Relaxed structures from a DFT study of one Sb atom on free-standing monolayer 1H-WS2 with two neighbouring S vacancies in the upper face

They can include metastable forms and reference structures, such as a clean host or a free molecule. Learned potentials proposed many of the starting structures, and made any amorphous part.

A slab (S52SbW27, net moment 1 μB), relaxed in r2SCAN+rVV10:
80
Lattice="14.2655 8.2362 0 -14.2655 8.2362 0 0 0 17" pbc="T T F"
S 0.803 15.094 6.609
S -10.316 6.887 6.725
S 11.887 6.873 6.732
S -11.879 9.599 6.726
S -0.774 12.345 6.711
S 2.36 12.349 6.713
S -0.803 1.331 6.776
S -5.547 4.115 6.789
S -2.384 4.111 6.773
S 0.794 4.124 6.751
S 3.966 4.118 6.774
S 7.128 4.12 6.779
S -7.141 6.867 6.777
S -3.968 6.862 6.785
S -0.795 6.862 6.777
S 2.382 6.868 6.774
S 5.552 6.868 6.786
S 8.724 6.872 6.784
S -8.718 9.611 6.771
S -5.554 9.604 6.777
S -2.377 9.606 6.767
S 0.795 9.604 6.762
S 3.964 9.611 6.773
S 7.141 9.61 6.787
S 10.323 9.616 6.794
S -3.975 12.346 6.754
S 5.55 12.355 6.763
W -11.972 7.74 8.23
W 0.79 13.341 8.225
W -2.341 2.302 8.349
W 0.782 2.274 8.28
W -7.144 5.039 8.339
W -3.96 5.031 8.348
W -0.793 5.019 8.334
W 2.375 5.031 8.33
W 5.545 5.033 8.345
W -8.743 7.782 8.327
W -5.558 7.778 8.345
W -2.378 7.784 8.34
W 0.794 7.783 8.334
W 3.962 7.785 8.343
W 10.328 7.768 8.339
W -10.309 10.512 8.325
W -7.138 10.523 8.34
W -3.96 10.525 8.329
W -0.782 10.536 8.315
W 2.367 10.541 8.319
W 5.542 10.531 8.338
W -5.543 13.269 8.334
W -2.36 13.269 8.284
W 3.929 13.287 8.288
W -0.702 15.926 8.262
W 7.138 7.781 8.35
W 8.723 10.524 8.352
S -10.414 6.866 9.843
S -11.941 9.533 9.842
S -0.747 12.428 9.836
S 2.323 12.436 9.839
S -5.557 4.123 9.908
S -2.361 4.117 9.914
S 0.789 4.089 9.878
S 3.951 4.104 9.897
S 7.136 4.118 9.903
S -7.162 6.866 9.902
S -3.964 6.869 9.906
S -0.789 6.859 9.895
S 2.373 6.862 9.899
S 5.545 6.866 9.909
S 8.737 6.859 9.903
S -8.734 9.603 9.898
S -5.546 9.613 9.901
S -2.365 9.629 9.891
S 0.792 9.626 9.889
S 3.948 9.631 9.897
S 7.129 9.616 9.91
S 10.336 9.603 9.901
S -3.935 12.363 9.877
S 5.507 12.378 9.881
S -2.306 15.062 9.853
Sb -0.675 1.165 10.391

A slab (S52SbW27, net moment 1 μB), relaxed in r2SCAN+rVV10:
80
Lattice="14.2655 8.2362 0 -14.2655 8.2362 0 0 0 17" pbc="T T F"
S -0.792 1.404 6.609
S 2.373 1.404 6.726
S -2.39 4.124 6.712
S 0.807 4.114 6.724
S 11.897 6.878 6.732
S 10.305 9.649 6.71
S -5.55 4.142 6.76
S 3.965 4.136 6.769
S 7.132 4.132 6.777
S -10.296 6.881 6.75
S -7.126 6.885 6.772
S -3.96 6.883 6.772
S -0.791 6.885 6.761
S 2.377 6.874 6.774
S 5.541 6.88 6.775
S 8.706 6.876 6.753
S -8.716 9.631 6.773
S -5.541 9.631 6.785
S -2.372 9.635 6.785
S 0.791 9.63 6.786
S 3.96 9.624 6.782
S 7.131 9.63 6.764
S -3.951 12.375 6.784
S -0.776 12.389 6.793
S 2.369 12.372 6.771
S 5.545 12.373 6.775
S 0.751 15.132 6.775
W -2.317 2.269 8.225
W 0.718 2.254 8.231
W 3.95 2.308 8.324
W -3.953 5.035 8.317
W -0.794 5.015 8.287
W 2.368 5.029 8.326
W 5.545 5.049 8.338
W -7.128 5.052 8.332
W 8.72 5.057 8.333
W -11.905 7.795 8.28
W -8.72 7.797 8.329
W -5.542 7.794 8.341
W -2.373 7.79 8.336
W 0.792 7.785 8.337
W 3.957 7.79 8.342
W 7.135 7.8 8.327
W 10.312 7.814 8.283
W 13.441 7.92 8.263
W -7.133 10.542 8.343
W -3.957 10.547 8.349
W 2.378 10.547 8.345
W 5.553 10.54 8.337
W 8.734 10.547 8.314
W -2.373 13.316 8.339
W 0.824 13.314 8.347
W 3.95 13.296 8.332
W -0.79 10.548 8.351
S 2.286 1.384 9.841
S -2.333 4.05 9.838
S 0.74 4.041 9.842
S 10.389 9.632 9.835
S -5.533 4.129 9.887
S 3.95 4.127 9.896
S 7.135 4.14 9.901
S -0.792 6.837 9.879
S -10.329 6.894 9.877
S -7.135 6.88 9.897
S -3.95 6.859 9.895
S 2.366 6.857 9.899
S 5.552 6.882 9.899
S 8.739 6.903 9.876
S 11.891 6.964 9.853
S -8.735 9.626 9.896
S -5.546 9.625 9.908
S -2.373 9.621 9.909
S 0.793 9.618 9.905
S 3.967 9.625 9.903
S 7.156 9.63 9.889
S -3.957 12.392 9.902
S -0.779 12.406 9.9
S 2.386 12.388 9.912
S 5.546 12.378 9.893
Sb 0.673 15.324 10.39

A slab (S52SbW27, net moment 1 μB), relaxed in r2SCAN+rVV10:
80
Lattice="14.2655 8.2362 0 -14.2655 8.2362 0 0 0 17" pbc="T T F"
Sb 0.745 15.011 5.632
S -0.811 1.389 8.001
S 2.389 1.396 8.117
S 0.808 4.131 8.144
S -10.306 6.912 8.149
S 11.91 6.899 8.101
S 2.364 12.361 8.15
S 0.759 15.11 8.06
S -5.552 4.141 8.217
S -2.395 4.128 8.158
S 3.971 4.128 8.233
S -7.135 6.897 8.227
S -3.97 6.89 8.229
S -0.796 6.893 8.205
S 2.384 6.877 8.224
S 5.553 6.877 8.247
S 8.725 6.888 8.224
S -8.724 9.645 8.235
S -5.552 9.639 8.249
S -2.381 9.635 8.229
S 0.79 9.624 8.217
S 3.967 9.619 8.224
S 7.14 9.627 8.227
S 10.31 9.647 8.165
S -3.957 12.384 8.225
S -0.784 12.359 8.162
S 5.552 12.373 8.204
S 7.135 4.14 8.25
W 0.723 2.236 9.617
W -11.976 7.793 9.63
W 13.486 7.843 9.568
W -2.298 2.262 9.661
W -0.792 5.018 9.721
W 10.369 7.819 9.733
W -2.325 13.34 9.733
W 0.781 13.347 9.655
W 3.927 13.316 9.719
W 3.915 2.286 9.775
W -3.955 5.038 9.769
W 2.365 5.026 9.768
W 5.544 5.046 9.809
W -7.14 5.059 9.777
W 8.737 5.068 9.796
W -8.749 7.804 9.771
W -5.552 7.8 9.801
W -2.374 7.797 9.785
W 0.791 7.791 9.778
W 3.96 7.796 9.798
W 7.15 7.804 9.797
W -7.143 10.547 9.811
W 5.548 10.55 9.781
W 8.742 10.546 9.773
W -3.952 10.559 9.799
W -0.785 10.563 9.775
W 2.372 10.558 9.764
S 2.169 1.285 11.259
S -2.323 4.048 11.276
S 0.738 4.012 11.257
S -5.54 4.136 11.337
S -0.789 6.838 11.32
S -10.437 6.905 11.265
S -7.165 6.884 11.346
S -3.952 6.864 11.348
S 2.361 6.856 11.345
S 8.785 6.915 11.334
S 12.071 6.996 11.261
S -2.359 9.641 11.35
S 0.796 9.64 11.335
S 3.952 9.649 11.344
S 7.153 9.643 11.346
S 10.424 9.63 11.286
S -3.903 12.423 11.333
S 5.506 12.403 11.316
S -0.738 12.474 11.293
S 2.326 12.462 11.272
S 3.925 4.107 11.351
S 7.145 4.148 11.368
S 5.554 6.888 11.363
S -8.768 9.617 11.351
S -5.543 9.635 11.366

A slab (S52SbW27, net moment 1 μB), relaxed in r2SCAN+rVV10:
80
Lattice="14.2655 8.2362 0 -14.2655 8.2362 0 0 0 17" pbc="T T F"
S -12.378 7.546 6.144
Sb -0.042 14.546 6.327
S -0.842 1.347 7.342
S 2.453 1.566 7.48
S 0.791 4.153 7.546
S 11.726 6.847 7.479
S -10.114 6.881 7.495
S 2.34 12.309 7.471
S -2.416 4.108 7.582
S 0.761 9.563 7.642
S 3.957 9.575 7.646
S 10.275 9.617 7.589
S -0.881 12.193 7.558
S 5.581 12.32 7.592
S -5.555 4.107 7.658
S 3.986 4.142 7.693
S 7.117 4.114 7.738
S 5.541 6.848 7.717
S 8.676 6.848 7.687
S -7.093 6.872 7.674
S -3.979 6.859 7.696
S -0.818 6.872 7.655
S 2.374 6.851 7.673
S -8.697 9.646 7.689
S -5.566 9.608 7.735
S -2.424 9.575 7.696
S 7.131 9.584 7.672
S -4.026 12.319 7.671
W -11.962 7.779 8.735
W -0.708 15.92 8.763
W 0.688 2.213 8.946
W 0.721 13.352 8.905
W 3.909 13.28 9.03
W -2.295 2.232 9.052
W -0.805 4.988 9.149
W -2.366 13.291 9.115
W 3.921 2.285 9.213
W -7.148 5.025 9.208
W -3.964 4.998 9.218
W 2.349 5.001 9.211
W -8.72 7.784 9.199
W 0.779 7.757 9.225
W 3.941 7.774 9.249
W 10.327 7.803 9.168
W -0.806 10.492 9.221
W 2.346 10.536 9.152
W 5.531 10.525 9.201
W 8.73 10.517 9.213
W 5.532 5.031 9.294
W 8.717 5.038 9.272
W -5.552 7.764 9.278
W -2.389 7.754 9.256
W 7.129 7.78 9.265
W -7.152 10.522 9.297
W -3.969 10.523 9.276
S -10.537 6.889 10.523
S -12.156 9.393 10.514
S -2.107 15.229 10.543
S -0.716 12.48 10.635
S 2.271 12.497 10.574
S 0.717 3.929 10.658
S -2.318 3.994 10.699
S 10.443 9.612 10.707
S 5.441 12.401 10.7
S -5.559 4.099 10.78
S 3.893 4.079 10.812
S -7.185 6.836 10.797
S -3.957 6.809 10.819
S -0.79 6.789 10.773
S 2.344 6.825 10.795
S 5.528 6.882 10.837
S 8.781 6.9 10.799
S -8.8 9.573 10.811
S -2.365 9.603 10.823
S 0.806 9.623 10.766
S 7.129 9.637 10.791
S 3.92 9.655 10.761
S -3.889 12.41 10.785
S 7.132 4.126 10.856
S -5.553 9.6 10.851

A slab (S52SbW27, net moment 1 μB), relaxed in r2SCAN+rVV10:
80
Lattice="14.2655 8.2362 0 -14.2655 8.2362 0 0 0 17" pbc="T T F"
S 0.737 14.906 5.481
Sb 0.752 15.119 7.694
S -0.851 1.397 8.106
S 2.387 1.381 8.24
S 11.843 6.879 8.228
S -2.414 4.114 8.297
S 0.797 4.111 8.278
S -10.264 6.872 8.273
S -0.803 6.873 8.348
S 10.283 9.628 8.306
S -0.786 12.345 8.307
S 2.366 12.325 8.297
S 5.556 12.339 8.35
S -5.56 4.118 8.365
S 3.964 4.101 8.379
S 7.124 4.114 8.401
S 5.541 6.848 8.399
S -7.13 6.871 8.375
S -3.975 6.87 8.377
S 2.376 6.851 8.371
S 8.7 6.86 8.369
S -8.727 9.622 8.383
S -5.559 9.616 8.398
S -2.387 9.614 8.375
S 0.784 9.599 8.364
S 3.961 9.589 8.374
S 7.129 9.599 8.378
S -3.97 12.357 8.368
W 13.474 7.837 9.649
W 0.696 2.2 9.734
W -11.958 7.73 9.728
W -2.314 2.25 9.795
W 0.803 13.347 9.796
W 3.904 2.257 9.917
W -7.142 5.034 9.928
W -3.964 5.018 9.917
W -0.803 4.994 9.859
W 2.354 4.997 9.91
W 8.726 5.043 9.944
W -8.743 7.779 9.917
W -2.379 7.776 9.932
W 0.783 7.765 9.924
W 3.949 7.767 9.949
W 7.136 7.777 9.949
W 10.337 7.801 9.875
W -3.958 10.537 9.946
W -0.79 10.542 9.919
W 2.368 10.528 9.915
W 5.541 10.521 9.932
W 8.729 10.525 9.922
W -2.334 13.321 9.864
W 3.93 13.286 9.856
W 5.532 5.017 9.96
W -5.555 7.778 9.951
W -7.149 10.522 9.961
S -2.33 4.027 11.418
S 0.724 3.97 11.384
S -10.438 6.874 11.394
S 12.071 6.982 11.359
S -12.135 9.462 11.363
S 10.416 9.611 11.427
S 2.322 12.439 11.415
S -0.733 12.464 11.422
S -5.546 4.113 11.489
S 3.908 4.074 11.496
S 7.135 4.122 11.519
S -3.955 6.843 11.497
S -0.796 6.809 11.465
S 2.348 6.824 11.491
S -7.166 6.861 11.497
S 5.541 6.859 11.515
S 8.772 6.889 11.484
S -8.781 9.592 11.497
S -5.546 9.614 11.516
S -2.362 9.622 11.495
S 0.786 9.615 11.481
S 3.945 9.62 11.497
S 7.144 9.617 11.499
S -3.902 12.406 11.475
S 5.5 12.377 11.463
